Relaxed structures: I4/mmm Rb2HgO2(110) on P63mc CdSe(10-10)

3 cells of Rb2HgO2(110) on 4 of CdSe(10-10), with [3-31] along [2-42-3]; the film is strained by −0.1% and −1.2% in the plane and +0.4% along its normal. The learned potential PET-MAD placed the film on the substrate, for up to three pairs of terminations. DFT then relaxed up to 6 Å on each side of the interface, with the rest of the substrate held and the rest of the film rigid, and the same atoms of each slab alone.

The interface (48 Cd, 21 Hg, 42 O, 42 Rb and 48 Se atoms), relaxed in r2SCAN+rVV10:
201
Lattice="8.6569 7.0487 0 -8.6569 7.0487 0 0 0 53.76" pbc="T T F"
Se -2.165 4.154 6.679
Se 2.163 4.154 6.679
Se -2.165 11.203 6.679
Se 2.163 11.203 6.679
Cd -6.49 6.536 7.516
Cd -2.161 6.535 7.516
Cd 2.167 6.535 7.516
Cd 6.496 6.535 7.516
Cd -4.328 3.524 8.028
Cd 0 3.524 8.028
Cd 4.329 3.524 8.028
Cd 0 10.572 8.028
Se 0.001 0.805 8.147
Se -4.327 7.853 8.147
Se 0.001 7.853 8.147
Se 4.329 7.853 8.147
Se -4.329 4.354 10.582
Se -0.001 4.354 10.582
Se 4.328 4.354 10.582
Se -0.001 11.402 10.582
Cd -4.328 7.003 10.667
Cd 0.001 7.003 10.667
Cd 4.329 7.003 10.667
Cd 0.001 14.052 10.667
Cd -2.164 3.523 11.859
Cd 2.164 3.523 11.859
Se -6.493 7.919 11.859
Se -2.164 7.919 11.859
Se 2.164 7.919 11.859
Se 6.493 7.919 11.859
Cd -2.164 10.571 11.859
Cd 2.164 10.571 11.859
Se -2.164 4.394 14.358
Se 2.164 4.394 14.358
Cd -6.493 7.047 14.358
Cd -2.164 7.047 14.358
Cd 2.164 7.047 14.358
Cd 6.493 7.047 14.358
Se -2.164 11.443 14.358
Se 2.164 11.443 14.358
Se 0 0.87 15.608
Cd 0 3.523 15.608
Se -4.329 7.919 15.608
Se 0 7.919 15.608
Se 4.329 7.919 15.608
Cd -4.329 10.571 15.608
Cd 0 10.571 15.608
Cd 4.329 10.571 15.608
Se -4.329 4.394 18.107
Se 0 4.394 18.107
Se 4.328 4.394 18.107
Cd -4.329 7.047 18.107
Cd 0 7.047 18.107
Cd 4.329 7.047 18.107
Se 0 11.443 18.107
Cd 0 14.096 18.107
Cd -2.164 3.523 19.356
Cd 2.164 3.523 19.356
Se -6.493 7.919 19.356
Se -2.164 7.919 19.356
Se 2.164 7.919 19.356
Se 6.493 7.919 19.356
Cd -2.164 10.571 19.356
Cd 2.164 10.571 19.356
Se -2.164 4.394 21.855
Se 2.164 4.394 21.855
Cd -6.493 7.047 21.855
Cd -2.164 7.047 21.855
Cd 2.164 7.047 21.855
Cd 6.493 7.047 21.855
Se -2.164 11.443 21.855
Se 2.164 11.443 21.855
Se -0.002 1.038 22.899
Se -4.327 8.079 22.91
Cd -0.031 10.462 22.986
Cd 4.359 10.468 22.992
Se 0.006 7.83 23.166
Se 4.323 7.834 23.162
Cd 0.003 3.689 23.262
Cd 4.326 3.682 23.26
Cd 0.023 0.192 25.336
Se -4.294 4.511 25.415
Cd -4.351 7.235 25.351
Se -0.019 11.564 25.403
Cd -0.01 6.956 25.716
Cd 4.34 6.955 25.708
Cd 2.168 10.285 25.786
Se -0.081 4.289 25.887
Se 4.43 4.289 25.882
Se -6.498 7.674 26.724
Cd -2.519 3.26 26.845
Se 6.591 7.743 26.803
Se -2.259 7.751 26.813
Cd -1.782 10.311 26.841
Cd 2.179 3.246 26.937
Se 2.167 7.984 26.889
O -0.989 10.462 28.941
O -3.286 3.411 28.954
O 2.194 3.329 29.194
Rb 2.215 10.876 29.382
Rb -3.569 6.139 29.508
Hg -0.746 8.525 29.474
Hg 5.144 8.519 29.487
Rb -0.673 13.191 29.479
Rb -0.56 3.93 29.63
Rb -3.705 10.977 29.638
Rb 2.203 6.148 29.652
Hg -6.451 8.402 29.665
O -6.441 6.482 30.049
O -0.565 6.65 29.999
O 4.974 6.642 30.006
O 2.205 10.269 32.283
O -0.674 3.224 32.431
Hg 2.206 8.307 32.444
O -3.578 10.272 32.437
Rb -0.688 10.681 32.447
Hg -0.677 1.254 32.469
Rb -3.56 3.631 32.454
Rb 2.202 3.632 32.507
O -3.552 6.339 32.533
Hg -3.571 8.302 32.477
O -0.69 13.388 32.526
Rb -6.453 5.95 32.63
Rb -0.68 6.01 32.609
Rb 5.094 6.006 32.613
O 2.206 6.346 32.594
O -3.566 3.282 35.42
O 2.205 3.282 35.42
Rb -0.679 3.699 35.417
Rb -3.563 6.021 35.416
Rb 2.209 6.021 35.416
O -6.447 6.438 35.413
O -0.675 6.438 35.413
O 5.096 6.438 35.413
Hg -6.449 8.384 35.416
Hg -0.678 8.385 35.416
Hg 5.093 8.384 35.416
O -0.681 10.331 35.42
Rb -3.565 10.748 35.417
Rb 2.207 10.748 35.417
Rb -0.677 13.07 35.416
Hg -0.678 1.336 38.318
O -0.681 3.282 38.322
Rb -3.565 3.699 38.319
Rb 2.207 3.699 38.319
Rb -6.448 6.021 38.318
Rb -0.677 6.021 38.318
Rb 5.094 6.021 38.318
O -3.561 6.438 38.315
O 2.21 6.438 38.315
Hg -3.564 8.384 38.318
Hg 2.208 8.385 38.318
O -3.566 10.331 38.322
O 2.205 10.331 38.322
Rb -0.679 10.748 38.319
O -0.676 13.487 38.315
O -3.566 3.282 41.224
O 2.205 3.282 41.224
Rb -0.679 3.699 41.221
Rb -3.563 6.021 41.22
Rb 2.209 6.021 41.22
O -6.447 6.438 41.217
O -0.675 6.438 41.217
O 5.096 6.438 41.217
Hg -6.449 8.384 41.22
Hg -0.678 8.385 41.22
Hg 5.093 8.384 41.22
O -0.681 10.331 41.224
Rb -3.565 10.748 41.221
Rb 2.207 10.748 41.221
Rb -0.677 13.07 41.22
Rb -3.57 3.689 44.115
Rb 2.201 3.689 44.115
Rb -6.447 6.034 44.112
Rb -0.676 6.034 44.112
Rb 5.095 6.034 44.112
Rb -0.684 10.737 44.115
Hg -0.679 1.335 44.157
O -0.688 3.301 44.172
O -3.561 6.42 44.163
O 2.211 6.42 44.163
Hg -3.564 8.384 44.157
Hg 2.207 8.384 44.157
O -3.574 10.349 44.172
O 2.197 10.349 44.172
O -0.675 13.468 44.163
O -3.573 3.299 46.98
O 2.198 3.299 46.98
Rb -0.681 3.714 47.048
Rb -3.562 6.005 47.045
Rb 2.209 6.005 47.045
O -6.448 6.42 46.975
O -0.677 6.42 46.975
O 5.094 6.42 46.975
Hg -6.452 8.384 46.997
Hg -0.68 8.384 46.997
Hg 5.091 8.384 46.997
O -0.687 10.348 46.98
Rb -3.567 10.763 47.048
Rb 2.205 10.763 47.048
Rb -0.677 13.054 47.045

The strained slab of I4/mmm Rb2HgO2(110) alone (21 Hg, 42 O and 42 Rb atoms), relaxed in r2SCAN+rVV10:
105
Lattice="8.6569 7.0487 0 -8.6569 7.0487 0 0 0 30.72" pbc="T T F"
Rb -0.678 3.734 6.629
Rb -3.56 6.019 6.629
Rb 2.211 6.019 6.629
Rb -3.564 10.782 6.629
Rb 2.208 10.782 6.629
Rb -0.675 13.067 6.629
O -3.567 3.315 6.702
O 2.205 3.315 6.702
O -6.447 6.436 6.701
O -0.676 6.436 6.701
O 5.096 6.436 6.701
Hg -6.448 8.4 6.687
Hg -0.677 8.4 6.687
Hg 5.095 8.4 6.687
O -0.681 10.364 6.702
Hg -0.674 1.352 9.518
O -0.682 3.318 9.508
O -3.558 6.435 9.511
O 2.213 6.435 9.511
Hg -3.56 8.401 9.518
Hg 2.212 8.401 9.518
O -3.567 10.366 9.508
O 2.204 10.366 9.508
O -0.673 13.484 9.511
Rb -3.563 3.706 9.57
Rb 2.208 3.706 9.57
Rb -6.444 6.048 9.568
Rb -0.673 6.048 9.568
Rb 5.098 6.048 9.568
Rb -0.677 10.755 9.57
O -3.562 3.299 12.463
O 2.209 3.299 12.463
Rb -0.674 3.716 12.46
Rb -3.558 6.038 12.459
Rb 2.213 6.038 12.459
O -6.442 6.454 12.456
O -0.671 6.454 12.456
O 5.1 6.454 12.456
Hg -6.445 8.401 12.459
Hg -0.674 8.401 12.459
Hg 5.098 8.401 12.459
O -0.676 10.347 12.463
Rb -3.56 10.764 12.46
Rb 2.211 10.764 12.46
Rb -0.673 13.087 12.459
Hg -0.674 1.352 15.361
O -0.676 3.299 15.365
Rb -3.56 3.716 15.362
Rb 2.211 3.716 15.362
Rb -6.444 6.038 15.361
Rb -0.672 6.038 15.361
Rb 5.099 6.038 15.361
O -3.557 6.454 15.358
O 2.215 6.454 15.358
Hg -3.559 8.401 15.361
Hg 2.212 8.401 15.361
O -3.562 10.347 15.365
O 2.209 10.347 15.365
Rb -0.674 10.764 15.362
O -0.671 13.503 15.358
O -3.562 3.299 18.267
O 2.209 3.299 18.267
Rb -0.674 3.716 18.264
Rb -3.558 6.038 18.263
Rb 2.213 6.038 18.263
O -6.442 6.454 18.26
O -0.671 6.454 18.26
O 5.1 6.454 18.26
Hg -6.445 8.401 18.263
Hg -0.674 8.401 18.263
Hg 5.098 8.401 18.263
O -0.676 10.347 18.267
Rb -3.56 10.764 18.264
Rb 2.211 10.764 18.264
Rb -0.673 13.087 18.263
Hg -0.674 1.352 21.2
O -0.684 3.317 21.214
Rb -3.566 3.705 21.158
Rb 2.206 3.705 21.158
Rb -6.442 6.05 21.155
Rb -0.671 6.05 21.155
Rb 5.1 6.05 21.155
O -3.556 6.436 21.206
O 2.215 6.436 21.206
Hg -3.56 8.4 21.2
Hg 2.212 8.4 21.2
O -3.569 10.366 21.214
O 2.202 10.366 21.214
Rb -0.68 10.754 21.158
O -0.67 13.485 21.206
O -3.568 3.316 24.023
O 2.203 3.316 24.023
O -6.444 6.436 24.018
O -0.673 6.436 24.018
O 5.099 6.436 24.018
Hg -6.447 8.4 24.04
Hg -0.676 8.4 24.04
Hg 5.095 8.4 24.04
O -0.683 10.364 24.023
Rb -0.676 3.73 24.091
Rb -3.558 6.021 24.088
Rb 2.214 6.021 24.088
Rb -3.562 10.779 24.091
Rb 2.209 10.779 24.091
Rb -0.672 13.07 24.088
